Relaxed structures: P42/mnm Ti2N(210) on Fd-3m HfMo2(111)

3 cells of Ti2N(210) on 4 of HfMo2(111), with [001] along [1-21]; the film is strained by +1.7% and −3.4% in the plane and +0.9% along its normal. The learned potential PET-MAD placed the film on the substrate, for up to three pairs of terminations. DFT then relaxed up to 6 Å on each side of the interface, with the rest of the substrate held and the rest of the film rigid, and the same atoms of each slab alone.

The interface (24 Hf, 48 Mo, 36 N and 72 Ti atoms), relaxed in r2SCAN+rVV10:
180
Lattice="0 9.2288 0 -10.6565 0 0 0 0 38.4" pbc="T T F"
Hf -7.987 1.548 6.618
Hf -2.659 1.548 6.618
Hf -10.652 6.162 6.618
Hf -5.323 6.162 6.618
Mo -10.648 0.002 7.033
Mo -5.319 0.002 7.033
Mo -7.983 4.616 7.033
Mo -2.655 4.616 7.033
Hf -10.647 3.083 7.55
Hf -5.319 3.083 7.55
Hf -7.983 7.697 7.55
Hf -2.655 7.697 7.55
Mo -9.319 0.77 9.15
Mo -3.991 0.77 9.15
Mo -6.655 5.384 9.15
Mo -1.327 5.384 9.15
Mo -6.655 0.77 9.153
Mo -1.327 0.77 9.153
Mo -7.989 3.074 9.152
Mo -2.66 3.074 9.152
Mo -9.32 5.385 9.153
Mo -3.991 5.385 9.153
Mo -10.653 7.688 9.152
Mo -5.325 7.688 9.152
Hf -10.654 3.079 10.779
Hf -5.326 3.079 10.779
Hf -7.99 7.694 10.779
Hf -2.662 7.694 10.779
Mo -7.992 1.537 11.302
Mo -2.664 1.537 11.302
Mo -5.328 6.151 11.302
Mo 0 6.151 11.302
Hf -5.328 0 11.844
Hf 0 0 11.844
Hf -7.992 4.614 11.844
Hf -2.664 4.614 11.844
Mo -2.661 0.024 13.469
Mo -9.321 2.292 13.483
Mo -6.658 2.3 13.485
Mo -3.998 2.32 13.483
Mo -1.335 2.31 13.481
Mo -10.653 4.609 13.477
Mo -5.332 4.613 13.476
Mo -9.327 6.91 13.479
Mo -6.655 6.919 13.476
Mo -4.004 6.931 13.461
Mo -1.324 6.922 13.458
Mo -7.992 9.226 13.478
Hf -5.312 0.027 15.117
Hf -7.99 4.584 15.119
Hf -2.676 4.62 15.087
Hf -0.002 9.223 15.121
Mo -0.009 3.053 15.647
Mo -7.965 7.659 15.639
Mo -2.661 7.718 15.581
Mo -5.344 3.089 15.676
Hf -7.98 1.464 16.217
Hf -2.649 1.605 16.248
Hf -10.654 6.054 16.219
Hf -5.349 6.19 16.205
Mo -8.027 5.92 17.725
Mo -2.684 6.315 17.686
Mo -1.283 8.42 17.743
Mo -10.635 1.331 17.837
Mo -9.407 3.64 17.822
Mo -6.666 3.752 17.803
Mo -3.912 4.053 17.774
Mo -9.336 8.23 17.781
Mo -4.075 8.625 17.75
Mo -5.288 1.665 17.892
Mo -1.348 3.829 17.905
Mo -6.604 8.427 17.864
Ti -8.005 0.98 19.429
Ti -2.762 2.131 19.664
N -6.603 2.358 19.837
N -6.686 5.386 19.917
Ti -10.527 5.595 19.861
Ti -5.212 6.789 19.938
Ti -8.084 3.938 19.971
Ti -2.758 5.238 19.97
Ti -8.045 7.028 19.974
Ti -2.739 8.339 19.965
N -6.661 8.45 20
Ti -10.427 8.603 20.214
Ti -5.26 0.667 20.28
Ti -10.452 2.397 20.253
Ti -5.218 3.788 20.285
N -3.345 0.701 21.109
N -3.353 3.708 21.141
N -3.397 6.835 21.136
Ti -1.478 3.835 21.918
Ti -1.488 0.763 21.969
Ti -7.002 2.318 21.992
Ti -1.494 6.906 21.977
Ti -7.007 8.466 22.017
Ti -6.943 5.391 22.054
N -0.139 5.403 22.15
N -0.118 2.329 22.275
N -0.129 8.455 22.261
Ti -3.881 2.245 22.425
Ti -3.917 5.362 22.448
Ti -3.918 8.389 22.448
Ti -9.448 0.78 22.542
Ti -9.448 3.921 22.512
Ti -9.448 6.913 22.501
N -7.56 0.779 23.309
N -7.551 3.835 23.329
N -7.549 6.925 23.341
Ti -5.677 0.754 24.103
Ti -5.67 3.824 24.114
Ti -0.612 2.304 24.25
Ti -0.613 5.374 24.233
Ti -5.68 6.903 24.152
Ti -0.609 8.453 24.254
N -4.328 2.29 24.456
N -4.329 5.365 24.475
N -4.334 8.447 24.468
Ti -8.044 2.304 24.654
Ti -8.053 5.375 24.654
Ti -8.052 8.457 24.652
Ti -2.993 0.758 24.875
Ti -2.993 3.835 24.875
Ti -2.993 6.911 24.875
N -1.106 0.756 25.573
N -1.106 3.832 25.573
N -1.106 6.908 25.573
Ti -9.874 0.75 26.271
Ti -9.874 3.827 26.271
Ti -9.874 6.903 26.271
Ti -4.894 2.293 26.445
Ti -4.894 5.369 26.445
Ti -4.894 8.445 26.445
N -8.564 2.292 26.686
N -8.564 5.368 26.686
N -8.564 8.445 26.686
Ti -1.622 2.292 26.902
Ti -1.622 5.368 26.902
Ti -1.622 8.445 26.902
Ti -7.216 0.754 27.014
Ti -7.216 3.83 27.014
Ti -7.216 6.906 27.014
N -5.331 0.754 27.761
N -5.331 3.83 27.761
N -5.331 6.907 27.761
Ti -3.452 0.755 28.579
Ti -3.452 3.831 28.579
Ti -3.452 6.907 28.579
Ti -8.981 2.29 28.695
Ti -8.981 5.367 28.695
Ti -8.981 8.443 28.695
N -2.089 2.292 28.937
N -2.089 5.369 28.937
N -2.089 8.445 28.937
Ti -0.694 0.752 29.143
Ti -5.864 2.291 29.074
Ti -0.694 3.828 29.143
Ti -5.864 5.368 29.074
Ti -0.694 6.904 29.143
Ti -5.864 8.444 29.074
N -9.497 0.753 30.052
N -9.497 3.829 30.052
N -9.497 6.905 30.052
Ti -7.568 0.751 30.754
Ti -7.568 3.828 30.754
Ti -7.568 6.904 30.754
Ti -2.278 2.29 31.048
Ti -2.278 5.366 31.048
Ti -2.278 8.443 31.048
Ti -10.039 2.29 31.233
N -6.191 2.29 31.197
Ti -10.039 5.366 31.233
N -6.191 5.366 31.197
Ti -10.039 8.442 31.233
N -6.191 8.442 31.197
Ti -4.892 0.752 31.293
Ti -4.892 3.828 31.293
Ti -4.892 6.904 31.293
N -3.08 0.751 31.838
N -3.08 3.827 31.838
N -3.08 6.904 31.838

The strained slab of P42/mnm Ti2N(210) alone (36 N and 72 Ti atoms), relaxed in r2SCAN+rVV10:
108
Lattice="0 9.2288 0 -10.6565 0 0 0 0 25.6" pbc="T T F"
Ti -7.941 0.711 6.767
N -6.628 2.249 6.843
Ti -2.743 2.249 6.845
Ti -7.941 3.787 6.767
N -6.628 5.325 6.843
Ti -2.743 5.326 6.845
Ti -7.941 6.863 6.767
N -6.628 8.401 6.843
Ti -2.743 8.402 6.845
Ti -10.393 2.249 7.197
Ti -10.393 5.325 7.197
Ti -10.393 8.401 7.197
Ti -5.234 0.711 7.261
Ti -5.234 3.787 7.261
Ti -5.234 6.864 7.261
N -3.304 0.711 8.025
N -3.304 3.788 8.025
N -3.304 6.864 8.025
Ti -1.409 0.711 8.86
Ti -1.409 3.787 8.86
Ti -1.409 6.863 8.86
Ti -6.935 2.249 8.966
Ti -6.935 5.325 8.966
Ti -6.935 8.401 8.966
N -0.035 2.249 9.191
N -0.035 5.325 9.191
N -0.035 8.401 9.191
Ti -3.795 2.25 9.378
Ti -3.795 5.326 9.378
Ti -3.795 8.402 9.378
Ti -9.346 0.71 9.469
Ti -9.346 3.787 9.469
Ti -9.346 6.863 9.469
N -7.473 0.71 10.293
N -7.473 3.786 10.293
N -7.473 6.863 10.293
Ti -5.591 0.711 11.047
Ti -5.591 3.787 11.047
Ti -5.591 6.863 11.047
Ti -0.534 2.249 11.184
Ti -0.533 5.325 11.184
Ti -0.533 8.401 11.184
N -4.25 2.25 11.4
N -4.25 5.326 11.4
N -4.25 8.403 11.4
Ti -7.972 2.248 11.604
Ti -7.972 5.324 11.604
Ti -7.972 8.4 11.604
Ti -2.916 0.714 11.815
Ti -2.916 3.79 11.815
Ti -2.916 6.866 11.815
N -1.029 0.711 12.513
N -1.029 3.787 12.513
N -1.029 6.863 12.513
Ti -9.797 0.706 13.211
Ti -9.797 3.782 13.211
Ti -9.797 6.858 13.211
Ti -4.817 2.248 13.385
Ti -4.817 5.324 13.385
Ti -4.817 8.4 13.385
N -8.487 2.247 13.626
N -8.487 5.324 13.626
N -8.487 8.4 13.626
Ti -1.545 2.247 13.842
Ti -1.545 5.324 13.842
Ti -1.545 8.4 13.842
Ti -7.139 0.709 13.954
Ti -7.139 3.785 13.954
Ti -7.139 6.862 13.954
N -5.254 0.709 14.701
N -5.254 3.786 14.701
N -5.254 6.862 14.701
Ti -3.375 0.71 15.518
Ti -3.375 3.786 15.518
Ti -3.375 6.862 15.518
Ti -8.904 2.245 15.635
Ti -8.904 5.322 15.635
Ti -8.904 8.398 15.635
N -2.012 2.248 15.877
N -2.012 5.324 15.877
N -2.012 8.4 15.877
Ti -5.787 2.247 16.014
Ti -5.787 5.323 16.014
Ti -5.787 8.399 16.014
Ti -0.617 0.707 16.083
Ti -0.617 3.783 16.083
Ti -0.617 6.859 16.083
N -9.42 0.708 16.992
N -9.42 3.784 16.992
N -9.42 6.86 16.992
Ti -7.491 0.707 17.694
Ti -7.491 3.783 17.694
Ti -7.491 6.859 17.694
Ti -2.201 2.245 17.988
Ti -2.201 5.322 17.988
Ti -2.201 8.398 17.988
N -6.114 2.245 18.136
N -6.114 5.321 18.136
N -6.114 8.397 18.136
Ti -4.815 0.707 18.232
Ti -9.962 2.245 18.173
Ti -4.815 3.783 18.232
Ti -9.962 5.321 18.173
Ti -4.815 6.86 18.232
Ti -9.962 8.397 18.173
N -3.003 0.706 18.777
N -3.003 3.783 18.777
N -3.003 6.859 18.777

The interface (24 Hf, 48 Mo, 36 N and 72 Ti atoms), relaxed in r2SCAN+rVV10:
180
Lattice="0 9.2288 0 -10.6565 0 0 0 0 38.4" pbc="T T F"
Hf -7.987 1.548 6.868
Hf -2.659 1.548 6.868
Hf -10.652 6.162 6.868
Hf -5.323 6.162 6.868
Mo -10.648 0.002 7.283
Mo -5.319 0.002 7.283
Mo -7.983 4.616 7.283
Mo -2.655 4.616 7.283
Hf -10.647 3.083 7.8
Hf -5.319 3.083 7.8
Hf -7.983 7.697 7.8
Hf -2.655 7.697 7.8
Mo -9.319 0.77 9.399
Mo -6.655 0.77 9.403
Mo -3.991 0.77 9.399
Mo -1.327 0.77 9.403
Mo -7.989 3.074 9.402
Mo -2.66 3.074 9.402
Mo -9.32 5.385 9.403
Mo -6.655 5.384 9.399
Mo -3.991 5.385 9.403
Mo -1.327 5.384 9.399
Mo -10.653 7.688 9.402
Mo -5.325 7.688 9.402
Hf -10.654 3.079 11.029
Hf -5.326 3.079 11.029
Hf -7.99 7.694 11.029
Hf -2.662 7.694 11.029
Mo -7.992 1.537 11.551
Mo -2.664 1.537 11.551
Mo -5.328 6.151 11.551
Mo 0 6.151 11.551
Hf -5.328 0 12.094
Hf 0 0 12.094
Hf -7.992 4.614 12.094
Hf -2.664 4.614 12.094
Mo -9.325 2.308 13.716
Mo -6.684 2.313 13.709
Mo -3.997 2.309 13.702
Mo -1.326 2.305 13.707
Mo -10.647 4.636 13.743
Mo -5.336 4.634 13.717
Mo -6.673 6.927 13.743
Mo -4.009 6.923 13.73
Mo -1.318 6.911 13.739
Mo -7.998 9.221 13.736
Mo -2.666 9.217 13.712
Mo -9.31 6.92 13.76
Hf -10.629 9.184 15.298
Hf -5.363 9.222 15.332
Hf -2.658 4.611 15.353
Hf -7.991 4.659 15.4
Mo -5.361 3.09 15.817
Mo -10.62 3.069 15.874
Mo -2.678 7.655 15.878
Mo -8.005 7.71 16.003
Hf -2.718 1.474 16.363
Hf -7.983 1.599 16.405
Hf -5.369 6.19 16.498
Hf -10.579 6.165 16.552
Mo -0.361 1.268 17.784
Mo -4.052 3.824 17.928
Mo -5.296 1.603 17.968
Mo -1.296 3.681 18.006
Mo -2.706 5.94 17.981
Mo -6.662 4.004 18.072
Mo -1.387 8.19 18.061
Mo -4.02 8.417 18.082
Mo -6.543 8.567 18.084
Mo -9.129 3.624 18.158
Mo -9.034 9.136 18.242
Mo -7.997 6.286 18.309
N -1.564 2.118 19.39
N -1.579 5.055 19.559
Ti -10.336 5.046 20.009
Ti -5.229 6.417 19.957
Ti -10.354 1.907 20.183
Ti -10.248 7.978 20.189
Ti -5.182 0.296 20.3
Ti -2.404 0.612 20.319
Ti -7.562 1.863 20.273
N -9.056 3.4 20.317
Ti -5.16 3.369 20.318
N -8.912 6.447 20.35
N -1.463 8.171 20.289
N -8.987 0.357 20.374
Ti -2.333 3.509 20.548
Ti -7.635 4.859 20.64
Ti -2.361 6.532 20.557
Ti -7.606 8.021 20.663
N -5.814 1.847 21.496
N -5.759 4.954 21.463
N -5.761 7.964 21.468
Ti -3.931 8.054 22.338
Ti -9.353 0.349 22.415
Ti -3.922 1.899 22.366
Ti -9.412 3.423 22.373
Ti -3.929 4.973 22.351
Ti -9.37 6.494 22.404
N -2.543 0.372 22.54
N -2.548 3.443 22.629
N -2.538 6.535 22.603
Ti -6.315 0.353 22.816
Ti -6.338 3.38 22.799
Ti -6.283 6.481 22.788
Ti -1.16 8.102 22.761
Ti -1.191 1.899 22.926
Ti -1.195 4.97 22.963
N -9.944 1.889 23.699
N -9.953 4.96 23.695
N -9.963 8.035 23.694
Ti -8.083 1.881 24.5
Ti -8.077 4.96 24.47
Ti -8.077 8.03 24.474
Ti -3.016 0.347 24.597
Ti -3.028 3.43 24.62
Ti -3.023 6.518 24.601
N -6.741 0.343 24.834
N -6.744 3.426 24.826
N -6.736 6.499 24.818
Ti -10.399 0.347 25.055
Ti -10.399 3.423 25.055
Ti -10.399 6.499 25.055
Ti -5.42 1.891 25.229
Ti -5.42 4.967 25.229
Ti -5.42 8.043 25.229
N -3.533 1.888 25.927
N -3.533 4.964 25.927
N -3.533 8.04 25.927
Ti -1.644 1.883 26.626
Ti -1.644 4.959 26.626
Ti -1.644 8.035 26.626
Ti -7.321 0.349 26.799
Ti -7.321 3.425 26.799
Ti -7.321 6.501 26.799
N -0.324 0.346 27.03
N -0.324 3.422 27.03
N -0.324 6.498 27.03
Ti -4.048 0.348 27.238
Ti -4.048 3.424 27.238
Ti -4.048 6.5 27.238
Ti -9.638 1.884 27.364
Ti -9.638 4.96 27.364
Ti -9.638 8.037 27.364
N -7.754 1.886 28.121
N -7.754 4.962 28.121
N -7.754 8.038 28.121
Ti -5.879 1.884 28.982
Ti -5.879 4.961 28.982
Ti -5.879 8.037 28.982
Ti -0.728 0.344 29.062
Ti -0.728 3.421 29.062
Ti -0.728 6.497 29.062
N -4.511 0.346 29.235
N -4.511 3.423 29.235
N -4.511 6.499 29.235
Ti -8.308 0.346 29.425
Ti -8.308 3.422 29.425
Ti -8.308 6.498 29.425
Ti -3.121 1.883 29.498
Ti -3.121 4.959 29.498
Ti -3.121 8.035 29.498
N -1.264 1.883 30.414
N -1.264 4.959 30.414
N -1.264 8.035 30.414
Ti -9.977 1.881 31.132
Ti -9.977 4.957 31.132
Ti -9.977 8.033 31.132
Ti -4.691 0.343 31.276
Ti -4.691 3.42 31.276
Ti -4.691 6.496 31.276
N -8.562 0.343 31.552
Ti -1.866 0.343 31.588
Ti -7.245 1.881 31.597
N -8.562 3.419 31.552
Ti -1.866 3.42 31.588
Ti -7.245 4.958 31.597
N -8.562 6.496 31.552
Ti -1.866 6.496 31.588
Ti -7.245 8.034 31.597

The strained slab of P42/mnm Ti2N(210) alone (36 N and 72 Ti atoms), relaxed in r2SCAN+rVV10:
108
Lattice="0 9.2288 0 -10.6565 0 0 0 0 25.6" pbc="T T F"
N -1.473 1.875 6.946
N -1.473 4.951 6.944
N -1.474 8.027 6.94
Ti -10.29 1.875 7.341
Ti -10.291 4.952 7.34
Ti -10.293 8.028 7.341
N -9.01 0.337 7.45
Ti -5.183 0.338 7.496
N -9.01 3.413 7.45
Ti -5.182 3.414 7.496
N -9.01 6.49 7.45
Ti -5.183 6.491 7.496
Ti -2.295 0.338 7.68
Ti -2.29 3.414 7.684
Ti -2.294 6.488 7.68
Ti -7.64 1.876 7.928
Ti -7.64 4.951 7.928
Ti -7.641 8.028 7.927
N -5.738 1.876 8.682
N -5.738 4.952 8.682
N -5.739 8.029 8.682
Ti -3.874 1.875 9.542
Ti -3.874 4.952 9.542
Ti -3.873 8.028 9.543
Ti -9.36 0.336 9.6
Ti -9.362 3.413 9.599
Ti -9.361 6.489 9.6
N -2.487 0.337 9.757
N -2.486 3.413 9.758
N -2.487 6.49 9.758
Ti -6.238 0.338 10.025
Ti -6.238 3.414 10.025
Ti -6.238 6.491 10.025
Ti -1.137 1.873 10.14
Ti -1.137 4.952 10.14
Ti -1.137 8.028 10.143
N -9.911 1.874 10.916
N -9.911 4.95 10.916
N -9.91 8.027 10.916
Ti -8.032 1.875 11.668
Ti -8.032 4.952 11.668
Ti -8.032 8.028 11.669
Ti -2.973 0.338 11.799
Ti -2.973 3.414 11.798
Ti -2.973 6.49 11.799
N -6.694 0.339 12.034
N -6.694 3.415 12.033
N -6.694 6.491 12.033
Ti -10.352 0.335 12.263
Ti -10.352 3.411 12.263
Ti -10.352 6.487 12.263
Ti -5.373 1.879 12.438
Ti -5.373 4.955 12.438
Ti -5.373 8.031 12.438
N -3.486 1.876 13.136
N -3.486 4.952 13.136
N -3.486 8.029 13.136
Ti -1.598 1.871 13.834
Ti -1.598 4.947 13.834
Ti -1.598 8.023 13.834
Ti -7.274 0.337 14.008
Ti -7.274 3.413 14.008
Ti -7.274 6.489 14.008
N -0.277 0.334 14.239
N -0.277 3.41 14.239
N -0.277 6.486 14.239
Ti -4.001 0.336 14.447
Ti -4.001 3.413 14.447
Ti -4.001 6.489 14.447
Ti -9.591 1.872 14.572
Ti -9.591 4.949 14.572
Ti -9.591 8.025 14.572
N -7.707 1.874 15.329
N -7.707 4.95 15.329
N -7.707 8.026 15.329
Ti -5.832 1.872 16.19
Ti -5.832 4.949 16.19
Ti -5.832 8.025 16.19
Ti -0.681 0.333 16.27
Ti -0.681 3.409 16.27
Ti -0.681 6.485 16.27
N -4.464 0.335 16.443
N -4.464 3.411 16.443
N -4.464 6.487 16.443
Ti -8.261 0.334 16.633
Ti -8.261 3.41 16.633
Ti -8.261 6.487 16.633
Ti -3.075 1.871 16.707
Ti -3.075 4.947 16.707
Ti -3.075 8.024 16.707
N -1.218 1.871 17.622
N -1.218 4.947 17.622
N -1.218 8.024 17.622
Ti -9.93 1.869 18.341
Ti -9.93 4.945 18.341
Ti -9.93 8.021 18.341
Ti -4.644 0.332 18.484
Ti -4.644 3.408 18.484
Ti -4.644 6.484 18.484
N -8.515 0.331 18.761
Ti -1.819 0.332 18.797
Ti -7.198 1.87 18.806
N -8.515 3.408 18.761
Ti -1.819 3.408 18.797
Ti -7.198 4.946 18.806
N -8.515 6.484 18.761
Ti -1.819 6.484 18.797
Ti -7.198 8.022 18.806

The interface (24 Hf, 48 Mo, 36 N and 72 Ti atoms), relaxed in r2SCAN+rVV10:
180
Lattice="0 9.2288 0 -10.6565 0 0 0 0 38.4" pbc="T T F"
Mo -9.368 0.737 7.03
Mo -6.612 0.738 7.03
Mo -4.04 0.737 7.03
Mo -1.284 0.738 7.03
Mo -7.995 3.127 7.039
Mo -2.667 3.127 7.039
Mo -9.277 5.352 7.03
Mo -6.704 5.351 7.03
Mo -3.948 5.352 7.03
Mo -1.375 5.351 7.03
Mo -5.331 7.741 7.039
Mo -0.003 7.741 7.039
Hf -5.329 3.077 8.505
Hf -0.001 3.077 8.505
Hf -7.993 7.692 8.505
Hf -2.665 7.692 8.505
Mo -7.992 1.537 9.085
Mo -2.664 1.537 9.085
Mo -5.328 6.152 9.085
Mo 0 6.152 9.085
Hf -5.33 0 9.623
Hf -0.002 0 9.623
Hf -7.995 4.615 9.623
Hf -2.666 4.615 9.623
Mo -9.325 2.306 11.223
Mo -6.659 2.306 11.224
Mo -3.997 2.306 11.223
Mo -1.331 2.306 11.224
Mo -5.33 4.61 11.222
Mo -0.002 4.61 11.222
Mo -9.323 6.921 11.224
Mo -6.661 6.92 11.223
Mo -3.995 6.921 11.224
Mo -1.333 6.92 11.223
Mo -7.994 9.224 11.222
Mo -2.666 9.224 11.222
Hf -5.328 0 12.841
Hf 0 0 12.841
Hf -7.992 4.614 12.841
Hf -2.664 4.614 12.841
Mo -10.65 3.077 13.38
Mo -5.329 3.084 13.357
Mo -7.988 7.674 13.392
Mo -2.667 7.684 13.373
Hf -2.654 1.572 13.906
Hf -10.647 6.162 13.943
Hf -8.003 1.502 13.962
Hf -5.332 6.122 13.975
Mo -5.319 1.438 15.425
Mo -10.636 1.566 15.542
Mo -3.99 8.463 15.529
Mo -1.295 8.536 15.482
Mo -9.297 3.833 15.587
Mo -6.69 3.767 15.558
Mo -3.95 3.902 15.558
Mo -1.343 3.967 15.564
Mo -7.965 6.043 15.602
Mo -2.654 6.222 15.615
Mo -9.294 8.425 15.564
Mo -6.661 8.371 15.579
Hf -2.627 1.709 17.089
Hf -0.006 6.267 17.183
Hf -8 1.337 17.417
Hf -5.302 5.937 17.396
Mo -10.604 0.154 17.789
Hf -5.366 2.763 17.8
Mo -5.336 8.954 17.817
Hf -0.065 3.221 17.959
Hf -2.507 8.128 18.045
Mo -7.962 4.38 18.085
Mo -2.439 5.185 18.111
Hf -7.963 7.386 18.102
N -6.121 1.18 19.091
N -6.051 4.29 19.069
N -5.991 7.31 19.064
Ti -4.118 0.991 19.942
Ti -4.147 4.061 19.943
Ti -9.57 5.508 19.985
Ti -4.161 7.115 19.979
Ti -9.482 2.488 20.119
Ti -9.605 8.682 20.075
N -2.773 2.472 20.169
N -2.775 5.534 20.209
N -2.773 8.642 20.193
Ti -1.376 0.972 20.305
Ti -6.601 5.728 20.325
Ti -6.612 8.855 20.328
Ti -6.616 2.623 20.365
Ti -1.418 3.963 20.529
Ti -1.414 7.06 20.49
N -10.191 0.959 21.32
N -10.168 4.034 21.328
N -10.195 7.1 21.268
Ti -8.321 7.154 22.102
Ti -8.317 1.017 22.19
Ti -3.2 2.505 22.235
Ti -8.308 4.088 22.169
Ti -3.196 5.578 22.216
Ti -3.188 8.661 22.217
N -6.937 2.553 22.449
N -6.942 5.639 22.416
N -6.955 8.702 22.414
Ti -0.052 2.494 22.639
Ti -0.027 5.593 22.63
Ti -0.053 8.667 22.637
Ti -5.61 4.097 22.747
Ti -5.611 1.008 22.75
Ti -5.613 7.171 22.756
N -3.719 0.979 23.534
N -3.726 4.055 23.541
N -3.725 7.136 23.539
Ti -1.845 0.98 24.309
Ti -1.841 4.059 24.294
Ti -1.84 7.133 24.288
Ti -7.456 2.537 24.448
Ti -7.466 5.61 24.43
Ti -7.466 8.683 24.432
N -0.509 5.598 24.647
N -0.513 2.525 24.653
N -0.509 8.675 24.653
Ti -4.167 2.523 24.888
Ti -4.167 5.599 24.888
Ti -4.167 8.675 24.888
Ti -9.844 0.991 25.063
Ti -9.844 4.067 25.063
Ti -9.844 7.143 25.063
N -7.957 0.988 25.761
N -7.957 4.064 25.761
N -7.957 7.141 25.761
Ti -6.068 0.983 26.459
Ti -6.068 4.059 26.459
Ti -6.068 7.135 26.459
Ti -1.089 2.525 26.633
Ti -1.089 5.601 26.633
Ti -1.089 8.678 26.633
N -4.747 2.522 26.864
N -4.747 5.598 26.864
N -4.747 8.674 26.864
Ti -8.472 2.524 27.072
Ti -8.472 5.601 27.072
Ti -8.472 8.677 27.072
Ti -3.405 0.984 27.197
Ti -3.405 4.061 27.197
Ti -3.405 7.137 27.197
N -1.522 0.986 27.955
N -1.522 4.062 27.955
N -1.522 7.138 27.955
Ti -10.303 0.984 28.815
Ti -10.303 4.061 28.815
Ti -10.303 7.137 28.815
Ti -5.152 2.521 28.895
Ti -5.152 5.597 28.895
Ti -5.152 8.673 28.895
N -8.934 2.523 29.069
N -8.934 5.599 29.069
N -8.934 8.675 29.069
Ti -7.545 0.983 29.332
Ti -2.075 2.522 29.258
Ti -7.545 4.059 29.332
Ti -2.075 5.598 29.258
Ti -7.545 7.136 29.332
Ti -2.075 8.675 29.258
N -5.688 0.983 30.247
N -5.688 4.059 30.247
N -5.688 7.136 30.247
Ti -3.745 0.981 30.966
Ti -3.745 4.057 30.966
Ti -3.745 7.133 30.966
Ti -9.115 2.52 31.11
Ti -9.115 5.596 31.11
Ti -9.115 8.672 31.11
Ti -1.012 0.982 31.431
Ti -6.29 2.52 31.422
N -2.329 2.519 31.386
Ti -1.012 4.058 31.431
Ti -6.29 5.596 31.422
N -2.329 5.596 31.386
Ti -1.012 7.134 31.431
Ti -6.29 8.672 31.422
N -2.329 8.672 31.386
